Relaxed structures from a DFT study of interstitial O near the interface of amorphous HfO2 on amorphous In3GaZn2O8

They can include metastable forms and reference structures, such as a clean host or a free molecule. Learned potentials proposed many of the starting structures, and made any amorphous part.

A periodic cell (Ga10Hf40In30O161Zn20, charge -2), relaxed in r2SCAN:
261
Lattice="11 0 0 0 11 0 0 0 26.6804" pbc="T T T"
O 4.345 5.732 0.317
In 1.721 9.246 0.253
O 5.046 0.021 0.515
Ga 0.839 4.083 0.737
O 3.469 8.258 0.715
O 10.5 5.388 0.907
In 9.622 1.838 0.958
Zn 5.063 1.884 1.087
O 0.402 7.782 1.119
O 7.004 5.307 1.43
Zn 6.906 7.399 1.413
O 7.409 9.654 1.465
O 8.852 7.343 1.581
In 9.605 9.39 1.792
O 0.583 2.613 1.913
In 4.854 9.51 1.946
O 0.694 10.209 1.891
In 1.873 0.949 1.985
O 1.938 5.056 1.967
In 3.652 6.504 2.093
Zn 7.218 0.428 2.26
In 8.881 5.262 2.346
O 3.562 2.157 2.412
Ga 0.728 6.456 2.399
O 9.226 0.404 2.481
O 6.427 2.287 2.511
Zn 5.929 4.127 2.465
O 5.375 7.61 2.733
O 9.133 3.194 2.765
O 3.116 10.406 2.931
Zn 3.025 3.796 3.289
O 2.112 7.343 3.28
O 4.591 5.025 3.457
O 5.777 10.722 3.509
O 10.501 5.933 3.655
In 1.519 9.247 3.706
Zn 4.232 0.85 3.838
O 10.255 9.092 3.882
Zn 7.731 2.445 4.002
In 10.986 3.379 3.983
O 7.883 5.618 4.24
O 0.665 1.27 4.258
In 9.913 0.122 4.537
In 5.766 6.606 4.644
In 9.226 7.378 4.665
O 1.845 3.973 4.765
O 7.278 8.13 4.779
O 7.988 0.718 4.96
In 6.623 9.962 5.299
O 3.485 1.358 5.476
O 9.792 3.713 5.628
O 3.837 6.953 5.636
O 7.045 3.104 5.715
O 1.813 9.285 5.755
Ga 8.06 4.665 5.883
In 1.523 1.146 6.223
In 2.611 5.31 6.181
O 6.309 5.561 6.347
O 4.714 9.736 6.278
O 10.641 0.03 6.525
O 9.868 7.92 6.545
Ga 3.341 8.489 6.526
Ga 4.244 0.426 6.915
Zn 5.468 3.584 6.875
Zn 0.295 9.148 7.001
In 7.584 1.404 7.058
O 7.457 10.316 7.157
O 5.526 1.592 7.426
O 1.009 5.608 7.408
O 3.806 4.284 7.471
O 8.787 5.297 7.497
In 10.63 4.016 7.62
O 2.689 0.301 7.848
O 0.858 2.284 7.884
Ga 9.091 7.072 7.953
O 9.082 2.365 8.076
Zn 6.269 6.136 8.151
O 2.84 8.091 8.255
In 10.294 0.561 8.574
O 6.286 4.101 8.732
O 7.483 7.596 8.707
O 0.524 9.76 8.854
Zn 1.433 6.732 8.98
In 7.005 9.728 9.094
Zn 2.111 1.965 9.343
O 10.384 7.077 9.257
O 7.257 0.954 9.531
Zn 5.399 1.306 9.532
In 4.28 4.48 9.549
In 2.646 9.835 9.496
O 4.862 10.362 9.52
In 8.097 3.658 9.564
O 10.191 4.345 9.723
O 9.082 10.016 9.714
O 5.244 6.428 9.808
O 3.964 2.477 9.853
O 2.619 5.641 10.234
Ga 10.517 8.825 10.28
O 10.45 1.184 10.508
O 2.287 0.495 10.703
O 1.298 7.948 10.713
Ga 9.826 5.982 10.787
O 8.038 5.343 10.98
In 7.003 7.096 11.027
In 3.721 7.232 11.036
O 6.543 9.089 11.098
In 8.467 0.644 11.212
O 1.668 3.001 11.164
O 8.503 2.788 11.415
O 9.186 7.715 11.358
In 10.615 3.075 11.466
O 3.454 9.173 11.582
Ga 5.077 10.142 11.562
Zn 0.771 0.414 11.877
In 3.526 1.951 11.929
O 5.384 0.936 12.006
O 4.043 4.111 12.134
O 10.887 9.702 12.105
In 2.015 4.803 12.153
O 10.858 5.251 12.178
O 5.326 6.878 12.501
In 1.382 8.346 12.797
O 8.088 10.59 12.93
Zn 7.953 3.813 12.986
O 10.764 1.619 13.098
O 2.624 6.601 13.219
In 9.192 8.819 13.155
Ga 4.882 5.256 13.284
O 2.521 0.986 13.531
O 5.181 9.967 13.592
O 7.615 2.049 13.735
O 6.389 4.455 13.829
O 10.739 7.492 13.891
Zn 5.871 8.187 13.92
O 1.186 3.932 13.988
O 7.699 7.721 14.03
Hf 6.517 0.531 14.211
Zn 3.404 10.421 14.338
Zn 9.31 1.256 14.364
O 9.134 4.627 14.414
Hf 10.935 5.552 14.382
Hf 1.077 1.945 14.729
O 2.239 8.797 14.721
O 5.111 1.955 15.072
O 4.273 5.317 15.071
O 0.568 0.033 15.448
Hf 3.144 7.012 15.388
O 8.172 0.14 15.484
Zn 8.217 6.645 15.468
O 10.312 2.466 15.647
O 4.918 8.03 15.638
Hf 5.818 3.846 15.691
O 1.466 5.948 15.842
O 2.408 2.383 16.227
O 5.893 10.836 16.244
O 9.961 5.949 16.29
O 3.169 10.715 16.318
O 7.443 2.717 16.428
O 7.033 5.345 16.408
Hf 9.157 3.893 16.451
Hf 1.379 9.775 16.645
Hf 4.371 1.224 16.844
O 7.644 7.909 17.039
Hf 5.839 8.958 17.175
Hf 7.817 0.833 17.303
O 4.685 3.42 17.344
O 2.577 7.811 17.341
O 10.837 8.277 17.372
O 0.115 4.092 17.6
Hf 0.612 6.385 17.638
O 9.539 10.641 17.712
Hf 2.01 3.303 17.908
O 9.256 2.03 18.295
O 8.607 4.609 18.288
Hf 7.063 6.018 18.337
Hf 9.067 8.772 18.312
O 5.952 1.26 18.365
O 5.319 7.382 18.396
O 7.256 9.999 18.528
O 1.328 10.651 18.505
O 4.52 9.875 18.562
O 3.372 1.897 18.687
O 2.175 5.179 18.713
O 0.899 2.115 19.136
Hf 10.501 0.536 19.253
Hf 3.581 8.125 19.285
Hf 5.253 3.001 19.42
Hf 10.05 3.635 19.437
O 5.973 4.837 19.382
O 10.675 5.858 19.52
O 8.343 7.164 19.488
O 1.475 7.708 19.755
O 10.019 9.427 20.021
Hf 5.942 10.711 20.038
Hf 2.528 0.644 20.073
O 6.831 2.458 20.527
Hf 1.528 5.768 20.624
O 3.633 6.589 20.633
O 4.537 1.031 20.739
O 9.845 1.913 20.748
O 2.761 9.672 20.728
O 8.767 4.473 20.792
O 0.672 0.155 21.024
O 0.519 3.971 21.039
O 5.178 9.074 20.982
O 4.279 3.683 21.128
Hf 9.301 6.341 21.128
Hf 0.722 9.055 21.187
O 7.411 10.71 21.365
O 2.321 1.904 21.711
O 0.099 6.963 21.903
Hf 7.487 3.488 22.009
Hf 0.35 2.135 22.075
O 8.039 7.616 22.09
Hf 4.402 5.489 22.171
O 6.414 5.212 22.379
O 2.275 5.637 22.524
Hf 4.159 2.145 22.634
Hf 3.932 9.132 22.566
Hf 8.22 9.534 22.643
O 1.975 8.55 22.824
O 10.229 9.399 22.811
O 4.193 0.031 23.121
O 8.85 5.377 23.115
O 6.189 2.362 23.277
O 8.887 2.613 23.307
O 4.803 7.353 23.283
O 4.043 4.059 23.607
O 0.62 0.664 23.737
O 0.438 3.243 23.816
Hf 7.256 6.599 23.796
Hf 1.352 6.86 23.807
O 7.27 8.662 24.252
O 8.612 10.922 24.261
Hf 9.729 4.196 24.541
O 3.22 1.847 24.559
Hf 7.522 1.713 24.695
Hf 10.507 10.248 24.69
O 6.132 0.189 24.93
O 10.931 5.904 24.906
O 3.747 9.198 24.863
O 5.763 5.782 24.998
O 2.8 6.292 25.049
O 0.582 8.5 25.238
Hf 4.124 0.12 25.254
Hf 1.178 1.89 25.274
O 8.063 3.51 25.528
O 8.388 6.297 25.507
Hf 3.871 4.303 25.575
Hf 4.483 7.372 25.572
Hf 7.285 9.885 26.063
O 10.835 0.572 26.206
O 10.611 3.122 26.203
O 9.291 9.151 26.218
O 5.307 3.138 26.341
O 2.179 3.509 26.282
Zn 6.766 4.696 26.307
Hf 10.03 7.11 26.348
O 2.376 0.31 26.502
O 6.038 8.289 26.544
O 7.924 0.96 26.656

A periodic cell (Ga10Hf40In30O161Zn20), relaxed in r2SCAN:
261
Lattice="11 0 0 0 11 0 0 0 26.6804" pbc="T T T"
O 4.345 5.741 0.328
In 1.716 9.244 0.261
O 5.056 0.012 0.511
Ga 0.837 4.077 0.746
O 3.468 8.261 0.722
In 9.626 1.83 0.948
O 10.504 5.388 0.915
Zn 5.05 1.876 1.081
O 0.398 7.779 1.128
O 6.997 5.3 1.426
Zn 6.894 7.386 1.426
O 7.406 9.653 1.48
O 8.844 7.338 1.589
In 9.6 9.387 1.79
O 0.584 2.604 1.921
In 4.848 9.506 1.95
O 0.685 10.211 1.896
In 1.879 0.946 1.964
O 1.936 5.053 1.98
In 3.645 6.509 2.105
Zn 7.205 0.422 2.257
In 8.875 5.256 2.338
O 3.561 2.153 2.426
Zn 5.908 4.119 2.443
Ga 0.719 6.448 2.412
O 9.224 0.405 2.475
O 6.424 2.278 2.483
O 9.139 3.192 2.755
O 5.371 7.61 2.765
O 3.108 10.405 2.933
Zn 3.009 3.799 3.287
O 2.1 7.341 3.297
O 4.585 5.017 3.46
O 5.754 10.717 3.525
O 10.492 5.912 3.671
In 1.51 9.249 3.7
Zn 4.203 0.85 3.851
Zn 7.736 2.432 3.945
O 10.238 9.077 3.888
In 10.977 3.359 3.993
O 7.869 5.607 4.238
O 0.666 1.255 4.284
In 9.918 0.112 4.518
In 5.737 6.562 4.666
In 9.212 7.363 4.665
O 1.835 3.944 4.778
O 7.97 0.673 4.911
O 7.252 8.075 4.896
In 6.591 9.929 5.289
O 3.472 1.328 5.516
O 6.994 3.079 5.649
O 9.741 3.6 5.636
O 3.799 6.899 5.682
Ga 8.046 4.626 5.847
O 1.807 9.319 5.762
In 2.574 5.243 6.226
In 1.498 1.099 6.25
O 4.713 9.696 6.344
O 6.282 5.479 6.361
O 10.589 0.023 6.54
Ga 3.311 8.463 6.517
O 9.883 7.901 6.553
Ga 4.238 0.404 6.936
In 7.597 1.421 6.9
Zn 5.458 3.561 6.883
Zn 0.268 9.17 6.988
O 7.418 10.35 7.174
O 8.789 5.269 7.445
O 5.556 1.555 7.456
O 3.791 4.22 7.513
O 0.964 5.467 7.476
In 10.515 3.923 7.674
O 2.691 0.285 7.9
O 0.777 2.205 7.946
Ga 9.12 7.009 7.927
O 9.001 2.286 8.088
Zn 6.326 6.009 8.176
O 2.776 8.079 8.247
In 10.23 0.561 8.61
O 7.502 7.504 8.719
O 6.3 4.05 8.823
O 0.441 9.755 8.88
Zn 1.436 6.686 8.951
In 6.921 9.582 8.997
Zn 2.094 1.937 9.347
O 10.385 6.956 9.276
Zn 5.414 1.287 9.481
In 2.587 9.785 9.508
O 4.912 10.359 9.543
In 4.28 4.434 9.574
O 8.98 9.933 9.663
In 7.954 3.274 9.8
O 9.956 4.149 9.845
O 5.233 6.42 9.806
O 7.268 1.241 9.886
O 3.945 2.413 9.879
O 2.608 5.626 10.215
Ga 10.479 8.738 10.257
O 10.199 1.189 10.598
O 2.224 0.44 10.725
O 1.3 7.982 10.701
Ga 9.77 5.86 10.771
In 6.964 7.059 10.994
O 7.96 5.25 11.145
In 3.713 7.18 11.083
O 6.59 9.092 11.074
O 1.596 2.957 11.156
In 8.418 0.21 11.304
O 9.141 7.614 11.321
O 3.489 9.145 11.58
Ga 5.096 10.106 11.558
In 10.561 3.006 11.661
Zn 0.667 0.348 11.795
In 3.501 1.912 11.922
O 8.369 2.928 12.07
O 4.02 4.082 12.079
In 1.987 4.782 12.093
O 10.75 9.648 12.063
O 5.361 0.868 12.157
O 10.821 5.209 12.194
O 5.335 6.794 12.514
O 8.122 1.705 12.848
In 1.377 8.374 12.776
Zn 7.995 4.642 13.029
O 10.915 1.517 13.149
O 7.962 10.284 13.116
O 2.568 6.584 13.186
In 9.161 8.597 13.183
Ga 4.896 5.146 13.273
O 2.662 0.998 13.6
O 5.246 9.871 13.644
O 6.35 4.201 13.803
O 7.702 7.346 13.946
O 10.786 7.476 13.907
O 1.254 3.922 13.961
Zn 5.938 8.07 13.967
Hf 6.445 0.486 14.126
Zn 3.457 10.371 14.348
Hf 0.03 5.561 14.434
O 9.219 4.638 14.482
Zn 9.744 0.881 14.587
Hf 1.24 2 14.726
O 2.256 8.798 14.672
O 4.285 5.321 15.029
O 5.23 1.958 15.078
O 0.504 0.009 15.394
O 8.12 0.453 15.372
Hf 3.157 7.025 15.369
Zn 8.296 6.667 15.612
O 4.93 8.01 15.647
O 10.472 2.48 15.654
Hf 5.826 3.91 15.764
O 1.525 5.919 15.876
O 2.508 2.414 16.243
O 5.913 10.802 16.161
O 10.041 5.97 16.311
O 3.149 10.742 16.291
O 7.499 2.822 16.376
O 6.931 5.462 16.428
Hf 9.273 3.866 16.473
Hf 1.377 9.78 16.651
Hf 4.385 1.228 16.833
O 7.676 7.992 16.99
Hf 5.839 8.975 17.18
Hf 7.807 0.921 17.286
O 2.555 7.854 17.298
O 4.691 3.432 17.364
O 10.841 8.322 17.363
O 0.165 4.119 17.626
Hf 0.676 6.449 17.687
O 9.502 10.702 17.654
Hf 2.05 3.337 17.932
O 9.273 2.1 18.229
O 8.63 4.659 18.247
O 5.971 1.288 18.314
Hf 9.066 8.823 18.313
Hf 7.063 6.033 18.378
O 5.339 7.412 18.417
O 4.519 9.919 18.52
O 7.25 10.035 18.517
O 1.312 10.69 18.466
O 3.391 1.892 18.677
O 2.217 5.201 18.74
O 0.926 2.141 19.139
Hf 10.504 0.578 19.221
Hf 3.618 8.163 19.343
Hf 5.257 3.003 19.444
Hf 10.065 3.69 19.445
O 5.991 4.836 19.404
O 10.693 5.886 19.516
O 8.359 7.212 19.478
O 1.492 7.724 19.725
O 10.033 9.494 19.984
Hf 5.932 10.719 20.031
Hf 2.522 0.679 20.079
O 6.848 2.44 20.505
Hf 1.541 5.791 20.649
O 4.54 1.05 20.727
O 9.841 1.949 20.705
O 3.638 6.613 20.664
O 2.737 9.706 20.719
O 8.74 4.514 20.758
O 5.117 9.062 20.914
O 0.656 0.187 21.002
O 0.51 3.999 21.043
O 4.288 3.693 21.137
Hf 9.305 6.367 21.138
Hf 0.717 9.084 21.182
O 7.364 10.681 21.384
O 2.314 1.924 21.714
O 0.112 6.991 21.888
Hf 7.497 3.486 21.995
Hf 0.335 2.147 22.075
O 8.029 7.623 22.089
Hf 4.41 5.496 22.204
O 6.421 5.204 22.392
O 2.275 5.647 22.541
Hf 4.159 2.152 22.648
Hf 3.923 9.133 22.576
Hf 8.214 9.535 22.664
O 1.974 8.569 22.815
O 10.228 9.409 22.791
O 4.199 0.032 23.11
O 8.871 5.388 23.097
O 6.196 2.361 23.256
O 8.901 2.618 23.28
O 4.818 7.368 23.277
O 4.044 4.059 23.622
O 0.613 0.673 23.723
O 0.443 3.251 23.813
Hf 7.264 6.593 23.804
Hf 1.356 6.876 23.826
O 7.28 8.653 24.269
O 8.621 10.924 24.255
Hf 9.732 4.207 24.54
O 3.218 1.838 24.556
Hf 7.529 1.707 24.68
Hf 10.513 10.252 24.687
O 6.136 0.188 24.922
O 10.938 5.911 24.91
O 3.749 9.197 24.854
O 5.763 5.791 25.002
O 2.805 6.306 25.055
O 0.586 8.505 25.237
Hf 4.128 0.117 25.253
Hf 1.18 1.896 25.266
O 8.058 3.506 25.502
O 8.4 6.269 25.505
Hf 3.867 4.314 25.593
Hf 4.49 7.379 25.584
Hf 7.283 9.889 26.076
O 10.845 0.571 26.198
O 10.61 3.125 26.201
O 9.291 9.15 26.221
O 2.179 3.504 26.29
Zn 6.769 4.686 26.302
O 5.298 3.146 26.351
Hf 10.029 7.108 26.356
O 2.383 0.305 26.505
O 7.929 0.956 26.644
O 6.038 8.292 26.562

A periodic cell (Ga10Hf40In30O161Zn20), relaxed in r2SCAN:
261
Lattice="11 0 0 0 11 0 0 0 26.6804" pbc="T T T"
O 4.343 5.738 0.326
In 1.707 9.242 0.26
O 5.044 0.023 0.505
Ga 0.827 4.081 0.745
O 3.458 8.256 0.708
O 10.487 5.383 0.916
In 9.618 1.836 0.96
Zn 5.041 1.885 1.074
O 0.397 7.774 1.123
O 6.997 5.31 1.428
Zn 6.893 7.399 1.43
O 7.399 9.652 1.468
O 8.842 7.338 1.592
In 9.584 9.388 1.795
In 1.859 0.948 1.944
O 0.565 2.609 1.921
In 4.835 9.502 1.926
O 0.663 10.213 1.885
O 1.928 5.056 1.975
In 3.634 6.507 2.099
Zn 7.196 0.443 2.217
O 3.537 2.163 2.392
Zn 5.9 4.124 2.426
In 8.866 5.248 2.352
Ga 0.714 6.45 2.41
O 9.203 0.403 2.476
O 6.399 2.286 2.507
O 5.356 7.609 2.746
O 9.114 3.184 2.787
O 3.089 10.405 2.901
Zn 2.999 3.797 3.282
O 2.094 7.348 3.29
O 4.579 5.013 3.454
O 5.743 10.728 3.478
O 10.49 5.913 3.667
In 1.493 9.255 3.687
Zn 4.199 0.859 3.795
O 10.229 9.082 3.895
Zn 7.689 2.434 3.997
In 10.961 3.37 3.998
O 0.613 1.267 4.283
O 7.878 5.578 4.266
In 9.873 0.115 4.523
In 5.751 6.553 4.639
In 9.21 7.357 4.66
O 1.828 3.948 4.773
O 7.257 8.079 4.782
O 7.944 0.694 4.944
In 6.58 9.92 5.223
O 3.409 1.327 5.434
O 3.807 6.887 5.648
O 7.036 3.069 5.741
O 9.786 3.686 5.671
O 1.783 9.302 5.748
Ga 8.062 4.624 5.903
In 1.468 1.093 6.228
In 2.586 5.246 6.209
O 4.68 9.687 6.251
O 6.3 5.524 6.364
O 10.573 0.007 6.537
Ga 3.298 8.445 6.478
O 9.87 7.841 6.566
Ga 4.19 0.386 6.82
Zn 5.456 3.559 6.869
In 7.557 1.324 7.022
Zn 0.245 9.141 6.973
O 7.416 10.225 7.087
O 5.482 1.535 7.367
O 3.797 4.234 7.511
O 0.993 5.492 7.477
O 8.76 5.217 7.571
In 10.581 3.938 7.673
O 2.692 0.289 7.862
O 0.798 2.2 7.943
Ga 9.109 6.99 7.969
O 9.013 2.308 8.104
Zn 6.226 6.093 8.152
O 2.804 8.055 8.213
In 10.275 0.557 8.594
O 7.494 7.508 8.748
O 6.253 4.071 8.775
O 0.496 9.752 8.845
Zn 1.469 6.695 8.956
In 6.943 9.623 8.991
Zn 2.123 1.903 9.337
O 10.406 6.984 9.294
O 7.17 0.783 9.416
Zn 5.33 1.209 9.383
In 2.615 9.768 9.479
In 8.034 3.553 9.605
In 4.275 4.429 9.584
O 9.06 9.91 9.647
O 4.809 10.259 9.592
O 5.241 6.43 9.833
O 3.97 2.397 9.88
O 10.065 4.206 9.86
O 2.628 5.626 10.238
Ga 10.52 8.764 10.238
O 10.246 1.197 10.57
O 2.261 0.421 10.72
O 1.371 8.002 10.678
Ga 9.834 5.913 10.818
In 7.003 7.092 10.984
In 8.347 0.362 11.108
O 8.014 5.273 11.139
In 3.727 7.192 11.109
O 6.641 9.131 11.122
O 1.643 2.947 11.171
O 7.736 2.415 11.394
O 9.158 7.647 11.35
In 10.612 3.001 11.641
Ga 5.1 10.09 11.565
O 3.502 9.123 11.734
Zn 0.695 0.356 11.78
In 3.544 1.896 11.926
O 10.822 9.648 12.043
O 4.05 4.073 12.076
In 2.018 4.775 12.119
O 5.405 0.843 12.184
O 10.877 5.253 12.217
O 8.653 2.806 12.478
O 5.393 6.78 12.529
In 1.412 8.382 12.779
Zn 8.033 4.585 12.995
O 8.102 10.68 13.025
In 9.171 8.785 13.125
O 10.942 1.47 13.16
O 2.58 6.582 13.211
Ga 4.939 5.127 13.265
O 2.693 1.021 13.62
O 5.273 9.854 13.7
O 6.39 4.184 13.801
O 10.774 7.543 13.899
O 1.251 3.943 13.976
O 7.757 7.631 14.034
Zn 5.911 8.037 13.997
Hf 6.402 0.443 14.199
Hf 0.045 5.64 14.43
Zn 3.444 10.37 14.35
O 9.21 4.765 14.494
Zn 9.787 0.797 14.614
Hf 1.234 2.03 14.714
O 2.271 8.794 14.701
O 4.316 5.319 15.017
O 5.249 1.959 15.083
O 0.509 0.003 15.415
O 8.117 0.464 15.376
Hf 3.173 7.02 15.377
O 10.442 2.489 15.621
Zn 8.339 6.716 15.586
O 4.939 7.995 15.684
Hf 5.852 3.925 15.769
O 1.541 5.933 15.887
O 2.504 2.409 16.25
O 5.906 10.798 16.182
O 10.071 6.013 16.332
O 3.16 10.746 16.302
O 7.521 2.837 16.375
O 6.968 5.482 16.401
Hf 9.288 3.907 16.451
Hf 1.394 9.778 16.667
Hf 4.38 1.242 16.844
O 7.678 7.98 17.032
Hf 5.849 8.971 17.21
Hf 7.821 0.944 17.305
O 2.566 7.856 17.321
O 4.701 3.436 17.352
O 10.855 8.341 17.385
O 0.165 4.115 17.614
Hf 0.689 6.467 17.701
O 9.507 10.71 17.657
Hf 2.046 3.341 17.934
O 9.274 2.099 18.248
O 8.642 4.665 18.238
O 5.979 1.302 18.315
Hf 9.074 8.833 18.326
Hf 7.091 6.046 18.363
O 5.345 7.416 18.439
O 4.525 9.925 18.537
O 7.259 10.05 18.529
O 1.323 10.696 18.479
O 3.397 1.904 18.683
O 2.221 5.2 18.747
O 0.927 2.148 19.143
Hf 10.51 0.581 19.232
Hf 5.264 3.02 19.443
Hf 10.07 3.692 19.444
O 6.003 4.843 19.374
Hf 3.619 8.167 19.352
O 10.7 5.885 19.518
O 8.374 7.215 19.488
O 1.491 7.728 19.735
O 10.035 9.508 19.996
Hf 5.938 10.731 20.044
Hf 2.529 0.684 20.085
O 6.848 2.449 20.51
O 4.543 1.058 20.732
O 9.845 1.952 20.713
Hf 1.543 5.792 20.656
O 3.638 6.619 20.671
O 2.743 9.709 20.727
O 8.739 4.514 20.75
O 5.129 9.075 20.93
O 0.665 0.192 21.01
O 0.509 4.004 21.049
O 4.294 3.705 21.135
Hf 9.309 6.364 21.144
Hf 0.722 9.089 21.192
O 7.374 10.696 21.392
O 2.318 1.935 21.716
O 0.112 6.993 21.894
Hf 7.503 3.492 22
Hf 0.339 2.151 22.081
O 8.037 7.625 22.092
Hf 4.41 5.504 22.21
O 6.422 5.21 22.387
O 2.274 5.649 22.547
Hf 4.161 2.162 22.649
Hf 3.925 9.14 22.582
Hf 8.217 9.538 22.666
O 1.975 8.57 22.82
O 10.23 9.415 22.797
O 4.194 0.042 23.111
O 8.866 5.381 23.095
O 6.197 2.369 23.259
O 8.9 2.618 23.288
O 4.819 7.371 23.279
O 4.043 4.063 23.621
O 0.611 0.676 23.727
O 0.442 3.256 23.817
Hf 7.261 6.596 23.801
Hf 1.351 6.879 23.829
O 7.277 8.655 24.266
O 8.616 10.925 24.265
Hf 9.729 4.208 24.546
O 3.218 1.85 24.561
Hf 7.524 1.712 24.686
Hf 10.51 10.256 24.693
O 3.753 9.201 24.849
O 6.133 0.192 24.921
O 10.933 5.912 24.913
O 5.76 5.793 24.998
O 2.801 6.305 25.056
O 0.582 8.508 25.236
Hf 4.123 0.123 25.251
Hf 1.174 1.9 25.268
O 8.055 3.51 25.507
O 8.395 6.269 25.501
Hf 3.862 4.311 25.593
Hf 4.486 7.379 25.58
Hf 7.28 9.887 26.068
O 10.835 0.579 26.202
O 10.603 3.125 26.202
O 9.287 9.148 26.22
O 5.303 3.151 26.347
O 2.173 3.506 26.294
Zn 6.769 4.699 26.301
Hf 10.021 7.108 26.36
O 2.371 0.303 26.494
O 6.031 8.295 26.556
O 7.916 0.964 26.657
